Relaxed structures: amorphous Ge32Sb31Ga6S31

A learned potential made each cell by melting and quenching, and DFT then relaxed it at 0 K.

A cell of the glass, with its volume free (Ga6Ge31S30Sb30), relaxed in r2SCAN+rVV10:
97
Lattice="13.6906 0 0 0 13.6906 0 0 0 13.6906" pbc="T T T"
Sb 2.68 7.248 0.098
Ge 0.59 8.994 0.234
Ge 9.155 10.638 0.368
S 5.127 2.036 0.556
Ga 5.517 10.974 0.629
S 5.944 5.801 0.716
Ge 7.281 2.577 0.868
Sb 1.617 13.045 1.12
Ga 7.807 6.893 1.405
Sb 8.616 0.273 1.496
Sb 12.5 12.668 1.585
S 7.466 11.465 1.737
Ge 3.83 3.479 1.802
S 9.813 5.921 1.77
S 0.333 2.614 1.948
S 10.568 2.428 1.959
Sb 11.123 9.953 1.996
S 4.193 10.205 2.289
Ge 2.349 1.672 2.688
Ge 1.015 9.24 2.701
Ge 12.371 1.382 2.846
Sb 3.317 7.822 2.831
Ge 5.316 5.289 2.884
S 7.246 3.611 3.053
Ga 9.596 4.162 3.142
S 6.927 8.03 3.244
Sb 13.03 5.698 3.349
S 1.785 5.472 3.498
Sb 2.129 11.503 3.555
S 5.89 0.317 3.745
Ge 8.464 9.732 3.817
Sb 12.976 8.425 4.579
Ge 6.33 2.276 4.748
S 9.391 12.715 4.693
S 13.488 12.103 4.923
Ge 7.648 6.711 5.22
S 6.617 10.544 5.223
Ga 7.127 12.765 5.193
Sb 2.16 2.188 5.331
S 9.998 4.427 5.339
Sb 12.756 1.504 5.492
Ge 12.278 4.178 5.508
S 9.403 8.28 5.636
Ga 4.434 3.554 5.843
Ge 1.906 5.491 5.898
Ge 10.102 0.73 5.975
S 4.183 5.825 6.031
Sb 3.227 9.379 5.998
S 3.047 0.05 6.222
S 1.225 7.828 6.211
Ge 7.994 1.91 6.52
Ge 8.121 9.795 7.024
Ge 13.686 11.785 7.143
S 6.802 7.839 7.339
S 6.854 13.676 7.326
S 12.11 10.198 7.463
Ga 4.583 0.773 7.73
S 4.712 3.011 8.05
Sb 7.627 4.086 8.031
Ge 2.008 10.704 7.994
Sb 12.747 4.714 8.139
Ge 4.781 8.609 8.086
Sb 10.461 13.524 8.607
Sb 0.595 2.207 8.711
Ge 12.86 8.415 8.765
S 5.605 10.604 8.83
Ge 10.224 4.25 8.928
Ge 13.1 13.446 8.935
S 1.316 9.106 9.438
Ge 3.696 11.612 9.545
Sb 2.401 5.439 9.654
S 4.092 0.064 9.813
Sb 9.303 11.203 10.006
Ge 4.291 7.274 10.127
Sb 6.628 6.058 10.217
Sb 7.379 2.228 10.26
Sb 10.218 2.025 10.398
Sb 8.821 7.827 10.664
Sb 11.756 9.953 10.87
S 0.507 6.1 11.125
Ge 13.222 12.192 11.229
Sb 10.312 5.421 11.342
Sb 3.751 3.587 11.374
Sb 1.274 2.036 11.536
Ge 3.284 10.988 11.876
Ge 4.146 8.689 12.104
Sb 7.721 4.317 12.237
Ge 9.585 12.434 12.369
S 6.229 9.454 12.696
S 7.895 0.136 12.797
Sb 11.804 0.187 12.774
Sb 0.054 4.336 12.846
Ge 1.114 11.201 12.876
S 4.481 12.501 13.056
Ge 8.28 8.432 13.231
Sb 11.758 8.322 13.371
Ge 2.628 4.57 13.585

A cell of the glass, with its volume free (Ga6Ge33S32Sb32), relaxed in r2SCAN+rVV10:
103
Lattice="14.0147 0 0 0 14.0147 0 0 0 14.0147" pbc="T T T"
Sb 13.144 13.273 0.221
Sb 2.103 2.112 0.282
Sb 11.662 8.518 0.376
Ge 1.732 10.054 0.435
Ge 7.134 12.13 0.488
S 9.335 11.492 0.794
S 7.732 6.458 1.046
Sb 10.812 5.05 1.082
Ge 5.697 10.143 1.175
S 3.298 13.327 1.242
Sb 10.546 2.113 1.324
Sb 13.657 5.166 1.513
Sb 13.805 2.351 1.891
S 1.356 8.347 1.853
Sb 1.281 12.159 2.023
Ge 6.528 8.004 2.124
S 6.979 13.733 2.115
Ge 7.93 1.935 2.227
S 4.686 2.398 2.698
S 4.696 6.849 2.692
Ga 4.707 0.091 2.845
S 4.429 10.52 3.011
Ge 9.632 11.427 2.992
Ga 3.236 8.575 3.12
S 11.675 10.512 3.411
S 10.105 13.518 3.615
S 7.784 4.576 4.119
S 9.773 7.412 4.138
S 11.656 4.454 4.328
Ge 7.713 8.487 4.257
Ge 12.486 12.796 4.346
S 8.079 10.729 4.402
S 2.817 4.593 4.629
Sb 13.956 1.846 4.749
Ge 7.499 2.403 4.727
Ge 3.774 2.559 4.739
S 13.44 7.672 4.667
S 2.191 0.882 4.874
Ga 11.433 8.781 4.93
S 5.283 13.392 4.889
Ga 9.649 5.187 5.228
S 2.896 8.351 5.421
Ge 13.082 5.561 5.642
Ge 3.382 12.268 5.629
S 9.677 1.799 5.668
Ge 1.013 4.059 5.829
S 0.269 11.166 5.926
Ge 9.17 13.436 5.889
Ga 0.834 8.935 6.117
Ge 4.638 10.006 6.336
Sb 6.282 7.797 6.413
S 11.54 13.016 6.524
Sb 5.534 1.904 6.669
S 11.164 9.446 7.13
Ge 12.656 11.254 7.476
S 6.672 11.664 7.567
Sb 6.068 4.54 7.75
Ge 12.076 5.691 7.848
S 3.383 13.255 7.826
Ge 10.162 2.4 7.882
Sb 9.514 5.028 7.897
S 8.079 8.26 7.991
Sb 12.772 1.731 8.153
Sb 1.878 3.429 8.291
S 0.587 8.485 8.318
Ge 12.441 7.979 8.484
S 3.897 9.741 8.518
Sb 3.528 5.675 8.795
Ge 4.761 11.818 8.755
Sb 8.321 0.831 9.02
Ga 7.742 10.263 9.044
Ge 13.43 4.14 9.159
S 12.987 11.906 9.566
S 9.657 11.385 9.652
Sb 7.017 3.163 10.133
Sb 1.336 11.458 10.404
Sb 4.453 2.008 10.565
Ge 11.58 8.263 10.701
Sb 12.454 1.061 10.925
Sb 9.472 6.644 11.047
S 6.614 9.881 11.014
Ge 5.6 11.866 11.045
Sb 6.133 6.45 11.091
Ge 4.049 4.613 11.28
Ge 12.767 3.682 11.515
Ge 10.491 10.313 11.482
Sb 9.499 0.14 11.61
Sb 3.578 7.701 11.869
Sb 0.908 0.031 12.067
S 3.697 11.644 12.234
Sb 13.457 7.437 12.318
Ge 10.664 4.651 12.439
Ge 0.373 9.957 12.378
Ge 6.948 13.452 12.359
Ge 9.423 2.51 12.886
Sb 0.801 4.364 13.032
Sb 9.041 8.699 13.084
Ge 12.299 10.918 13.143
Sb 5.039 1.114 13.197
Ge 3.967 9.767 13.489
Ge 6.205 5.608 13.603
Sb 7.01 3.049 13.915
Sb 3.539 5.632 13.912

A cell of the glass, with its volume free (Ga6Ge31S30Sb30), relaxed in r2SCAN+rVV10:
97
Lattice="13.6017 0 0 0 13.6017 0 0 0 13.6017" pbc="T T T"
Ge 3.637 1.588 0.092
S 11.517 11.097 0.109
Sb 11.68 4.321 0.212
S 7.484 6.983 0.417
Sb 9.32 0.591 0.758
Ge 13.171 9.755 0.859
Sb 9.063 3.508 1.04
Ge 9.58 7.695 1.005
S 1.419 10.958 1.077
Ge 1.171 1.806 1.238
Sb 6.767 12.736 1.203
S 4.02 7.767 1.442
Ge 11.776 13.007 1.389
Ge 9.155 10.083 1.693
Sb 1.208 5.951 1.977
S 5.541 1.058 2.195
Sb 13.155 3.572 2.494
Sb 10.393 5.977 2.939
S 4.48 11.322 2.893
S 1.393 0.247 3.016
S 3.336 3.072 3.033
Ga 4.864 9.095 3.063
S 7.25 9.346 3.13
Sb 6.403 4.763 3.201
S 12.776 9.293 3.224
Ge 12.851 7.004 3.46
Ge 6.676 11.52 3.635
Ge 12.983 12.672 3.714
Sb 9.075 1.703 3.867
Ge 6.474 2.163 3.907
Sb 3.372 5.348 3.916
S 9.97 11.554 4.289
Ga 2.306 1.758 4.553
S 12.07 0.816 4.95
Sb 9.338 7.641 5.096
Ge 11.001 9.695 5.077
Sb 1.952 10.887 5.086
S 4.444 8.225 5.156
Ge 10.083 13.462 5.517
S 0.779 3.002 5.677
S 3.672 0.439 5.816
S 11.232 4.241 5.765
Ge 0.013 6.814 5.816
Sb 7.217 5.397 5.856
Ge 9.103 3.406 5.954
Ge 1.729 4.981 6.09
Ge 5.56 1.634 6.163
Ge 6.339 11.406 6.164
Ge 4.202 10.187 6.322
Ge 1.029 8.921 6.677
Sb 1.115 13.054 6.904
Sb 11.21 6.359 7.035
Ge 5.368 3.866 7.242
Ge 12.454 9.88 7.216
S 7.882 10.049 7.177
S 12.338 12.169 7.501
Ge 6.656 13.457 7.455
Ge 9.074 13.579 7.791
Sb 12.174 2.39 8.15
Sb 3.15 4.831 8.404
S 5.774 7.184 8.361
Sb 9.286 2.515 8.499
Ga 3.599 10.2 8.724
S 9.034 5.904 8.994
Sb 2.212 7.974 9
Ga 6.745 9.169 8.955
S 11.7 8.931 9.137
Ge 2.037 12.005 9.129
S 6.293 3.628 9.249
Sb 12.871 4.877 9.522
Ga 5.684 13.177 9.713
Ge 11.985 12.473 9.812
Sb 9.37 11.985 9.913
Ge 2.561 2.612 10.031
Ge 3.294 0.191 10.132
Ge 6.819 5.929 10.068
S 5.427 10.729 10.077
S 12.418 1.037 10.275
Ge 0.1 8.971 10.381
Ge 0.345 11.377 10.743
S 7.857 8.29 10.808
Sb 10.326 5.318 11.019
Sb 4.072 6.776 11.238
Sb 9.039 1 11.364
S 6.642 0.451 11.6
Sb 0.522 3.491 11.722
S 4.028 3.095 11.808
Sb 7.985 3.898 12.042
Sb 10.61 7.966 12.158
S 3.176 13.213 12.407
Sb 13.398 7.61 12.754
Ge 6.838 8.766 12.78
Ga 1.042 12.315 12.875
Sb 2.728 4.98 12.975
Sb 4.173 9.102 12.99
S 8.079 10.571 13.298
S 13.262 0.502 13.536

A cell of the glass, with its volume free (Ga6Ge33S32Sb32), relaxed in r2SCAN+rVV10:
103
Lattice="13.8656 0 0 0 13.8656 0 0 0 13.8656" pbc="T T T"
Sb 12.373 6.577 0.077
S 7.047 8.821 0.141
Sb 11.496 2.601 0.155
S 5.749 5.668 0.479
Ge 11.955 12.233 0.475
S 0.283 12.606 0.662
Ge 8.387 0.649 0.751
Sb 7.525 3.356 0.794
Sb 1.08 1.778 1.567
Sb 3.187 3.744 1.585
Ge 9.582 9.997 1.667
S 3.168 10.387 1.746
Ga 6.685 7.318 1.785
Sb 7.233 11.254 2.028
Ga 3.261 8.024 2.061
S 13.652 9.267 2.142
Ga 0.949 11.186 2.322
S 4.396 13.389 2.341
S 11.055 11.582 2.446
S 8.588 6.315 2.604
Ge 10.233 2.993 2.798
Sb 10.566 7.793 2.786
Ge 6.09 3.156 3.076
Sb 12.23 4.845 3.09
Ge 4.763 11.158 3.245
Sb 8.455 13.51 3.25
Ge 2.38 0.232 3.342
S 1.654 7.054 3.336
S 5.179 8.048 3.304
Ge 6.042 0.77 3.534
Ge 13.753 2.698 3.747
Ge 2.628 5.099 3.819
S 1.334 12.317 4.241
Ge 11.673 1.432 4.274
Sb 8.298 3.037 4.732
Ge 5.046 4.927 4.679
S 3.026 1.374 5.145
Sb 10.106 8.974 5.386
Sb 12.834 9.83 5.357
Sb 7.72 5.763 5.462
S 7.178 11.098 5.626
Ge 5.057 0.479 5.736
Ge 2.855 8.665 5.71
Ge 5.068 11.862 5.732
Sb 1.274 3.813 5.765
Sb 12.537 5.312 6.016
Ge 11.567 13.39 6.15
S 11.384 2.647 6.234
Ge 10.104 6.552 6.521
Ge 13.574 7.665 6.731
S 4.696 3.974 6.772
S 1.862 6.897 6.824
S 9.486 0.092 6.873
S 4.939 8.525 7.069
Sb 13.335 1.362 7.188
Ga 8.331 12.08 7.355
S 2.025 10.224 7.557
Ge 5.565 1.994 7.658
Ge 4.271 10.612 7.675
Sb 12.083 11.29 7.793
Sb 8.159 2.705 8.067
S 9.781 10.488 8.193
S 2.555 13.519 8.174
Sb 7.112 5.454 8.418
S 6.77 13.086 8.745
Sb 4.089 6.954 9.147
Ga 3.764 1.31 9.223
Sb 9.662 6.807 9.249
Sb 13.002 8.274 9.341
Ge 1.859 8.797 9.427
S 12.655 1.42 9.528
Sb 11.003 4.273 9.49
Sb 13.624 5.489 9.545
S 2.344 3.202 9.636
Ge 5.591 11.388 9.631
Ge 0.948 12.534 9.576
Sb 7.373 9.506 10.032
Ge 8.673 1.626 10.584
Ga 0.665 2.021 10.654
Sb 10.181 13.226 10.849
S 1.93 10.644 10.888
S 5.554 4.141 11.101
Ge 3.426 4.918 11.054
Ge 3.641 0.243 11.421
Sb 5.088 8.407 11.403
S 6.694 0.909 11.483
S 1.333 0.011 11.555
Ge 8.438 11.335 11.783
Sb 9.67 3.719 12.042
Sb 4.21 11.523 11.981
Ge 0.09 5.324 12.214
S 13.837 3.068 12.55
Sb 9.845 7.039 12.498
Ge 6.867 6.793 12.627
Ge 5.799 2.584 12.739
S 11.974 10.542 12.782
Ge 9.785 9.707 13.101
S 3.846 1.586 13.247
Ge 2.332 5.263 13.339
Ge 10.522 0.172 13.383
Sb 6.756 12.672 13.401
Sb 0.167 8.949 13.585
S 2.765 7.501 13.72

A cell of the glass, with its volume free (Ga6Ge31S30Sb30), relaxed in r2SCAN+rVV10:
97
Lattice="13.5498 0 0 0 13.5498 0 0 0 13.5498" pbc="T T T"
Ge 11.18 10.705 0.116
S 8.266 3.128 0.621
Sb 4.903 8.851 0.698
Sb 7.37 10.603 0.706
Ge 6.828 1.377 0.814
Sb 2.716 2.293 0.934
S 11.845 1.005 1.095
Ge 8.368 13.076 1.149
Sb 12.234 6.829 1.342
Sb 9.366 6.822 1.561
Ge 0.707 4.364 1.905
Sb 6.352 5.302 1.91
Sb 0.348 12.111 1.875
Sb 1.643 9.508 2.44
Ge 4.62 3.286 2.485
S 4.963 7.313 2.617
Sb 2.521 0.108 2.851
S 6.033 1.581 2.927
Sb 8.477 9.218 2.927
Sb 10.936 10.728 2.866
Ga 10.804 1.099 3.136
Ge 12.711 8.715 3.143
S 8.882 13.416 3.286
S 10.792 3.363 3.717
S 5.103 11.392 3.844
Sb 1.86 5.957 3.854
Sb 1.049 2.3 4.02
S 7.175 4.792 4.168
Ge 9.299 5.652 4.179
S 12.152 13.504 4.547
Sb 3.436 3.69 4.799
Ge 7.229 11.214 4.767
Sb 2.905 9.648 5.399
Ge 4.58 13.054 5.427
Ge 12.648 7.713 5.455
Ge 13.458 5.302 5.62
Ge 7.62 1.581 5.804
Ge 11.691 3.461 5.785
S 8.44 7.547 5.847
S 10.042 10.639 6.07
Sb 4.64 7.575 6.29
Ge 10.443 8.462 6.322
Ge 6.833 9.227 6.414
S 6.774 12.971 6.424
Ge 12.23 1.067 6.473
Ge 5.441 2.869 6.571
S 0.118 11.251 6.589
Sb 1.256 0.921 6.891
Ge 0.737 9.074 6.864
S 10.046 4.482 6.988
S 3.983 11.219 7.137
S 1.198 5.227 7.535
Ga 11.618 11.449 7.503
Sb 6.244 5.193 7.806
S 11.038 0.007 8.052
S 4.384 1.447 8.114
S 8.202 1.595 8.211
Ge 1.045 3.139 8.395
Ge 10.667 8.166 8.715
Ge 3.821 7.805 8.923
Ge 7.383 9.391 8.886
Ga 11.068 4.757 8.983
Ge 2.777 11.382 9.11
Ga 6.259 0.899 9.317
Ge 7.688 3.549 9.264
S 8.611 7.515 9.397
Ge 1.467 13.43 9.38
S 12.5 3.02 9.454
S 12.104 6.698 9.503
Sb 1.487 9.004 9.462
S 11.315 10.201 9.531
Sb 3.939 5.205 9.568
Sb 8.854 11.361 9.982
Sb 2.637 2.122 10.373
Ge 5.46 8.943 10.366
S 9.368 4.303 10.528
S 6.431 12.498 10.508
S 6.521 2.556 10.883
Ge 4.556 11.199 10.889
Ge 13.16 13.304 11.092
S 1.078 5.354 11.37
S 9.999 0.766 11.584
Ga 13.123 3.668 11.66
S 0.668 1.693 12.111
Sb 8.83 7.284 12.223
Sb 4.94 5.096 12.283
Ge 6.107 7.496 12.277
Ge 9.111 9.967 12.368
Ga 9.768 2.831 12.457
Sb 12.458 8.528 12.611
Sb 4.733 1.195 12.692
Sb 1.287 11.816 12.741
S 11.461 4.211 13.024
Sb 1.75 8.838 13.084
Sb 4.052 12.08 13.438
Sb 2.255 5.803 13.507
Ge 10.535 13.177 13.465

A cell of the glass, with its volume free (Ga6Ge33S32Sb32), relaxed in r2SCAN+rVV10:
103
Lattice="13.8667 0 0 0 13.8667 0 0 0 13.8667" pbc="T T T"
Ge 8.975 9.024 0.423
Ge 6.556 5.775 0.498
Sb 13.858 1.481 0.585
Sb 2.457 2.917 0.557
Ge 5.305 12.573 0.728
Ge 13.541 5.717 0.81
Ga 10.11 6.921 0.835
Ge 13.328 11.322 0.774
S 12.326 7.666 0.946
S 8.966 2.116 0.966
S 5.608 3.675 1.033
Sb 4.115 6.824 1.136
Sb 1.805 10.335 1.739
Sb 11.375 12.599 2.024
Sb 5.078 9.308 2.178
Sb 7.463 12.712 2.552
Ge 7.617 6.23 2.725
S 9.836 5.839 2.832
Sb 9.244 10.205 2.827
Ge 8.144 1.414 2.914
Sb 13.168 0.689 3.288
Sb 5.642 2.198 3.365
S 11.702 2.656 3.505
Sb 2.071 3.611 3.493
Sb 13.719 5.304 3.461
Ge 3.779 5.642 3.498
Ge 7.262 8.54 3.533
Sb 2.316 12.442 3.641
Sb 11.524 8.902 4.152
Sb 0.662 8.056 4.295
Sb 6.086 4.766 4.521
Ge 9.837 1.989 4.648
S 4.405 11.415 4.747
Sb 3.516 7.84 4.896
Ge 6.443 12.514 5.026
Ge 0.843 10.746 5.113
S 9.124 3.874 5.662
Sb 12.149 11.224 5.741
S 10.155 0.108 5.769
S 5.994 0.789 5.766
Ge 10.116 7.655 6.092
Sb 7.216 8.214 6.146
S 11.826 5.992 6.239
Sb 3.451 0.535 6.416
Ge 13.634 7.369 6.743
Sb 7.978 10.933 6.757
Ge 4.842 4.508 6.937
Ge 4.224 10.333 6.966
S 1.89 10.475 7.063
S 1.415 3.652 7.371
S 0.653 13.822 7.426
S 11.963 2.534 7.635
Sb 3.858 6.928 7.572
Ge 12.581 9.446 7.725
Ga 8.498 3.659 7.831
Ga 10.436 0.783 7.953
Ge 3.462 2.699 7.971
S 10.453 8.742 8.075
Ge 4.286 12.562 8.238
Ga 0.18 1.962 8.407
S 6.568 4.67 8.405
S 8.338 1.534 8.525
Ge 12.045 4.817 8.475
Sb 1.338 6.078 8.657
S 9.824 5.148 9.077
Ge 6.593 7.362 9.307
Ge 0.769 12.398 9.25
S 10.848 12.844 9.271
Ge 7.14 11.015 9.441
S 6.131 13.051 9.47
S 1.6 8.767 9.92
S 5.334 9.526 9.853
Ge 13.569 10.176 9.915
S 2.889 12.544 10.008
Sb 4.904 2.716 10.342
Ge 9.454 10.041 10.258
S 0.723 2 10.641
Ge 3.584 5.101 10.581
Ge 8.467 1.264 10.957
S 12.262 6.968 10.955
S 8.425 8.009 11.002
S 10.663 2.115 11.099
Ga 10.086 6.407 11.058
Ge 13.8 13.778 11.113
Ge 11.389 0.018 11.264
Sb 13.323 4.622 11.256
S 5.488 6.365 11.285
S 7.408 3.292 11.625
Ge 4.929 8.52 11.95
Sb 3.498 1.089 12.323
Sb 2.148 8.609 12.329
Ge 10.224 10.355 12.66
Sb 1.934 5.418 12.819
Sb 12.747 9.406 12.78
S 9.785 5.308 13.067
S 6.683 11.461 13.059
S 5.777 0.545 13.156
Sb 2.912 11.562 13.191
Sb 9.956 12.893 13.341
Ge 0.673 13.014 13.323
Sb 11.829 3.82 13.64
Ga 7.05 2.438 13.686
Ge 6.554 9.342 13.764
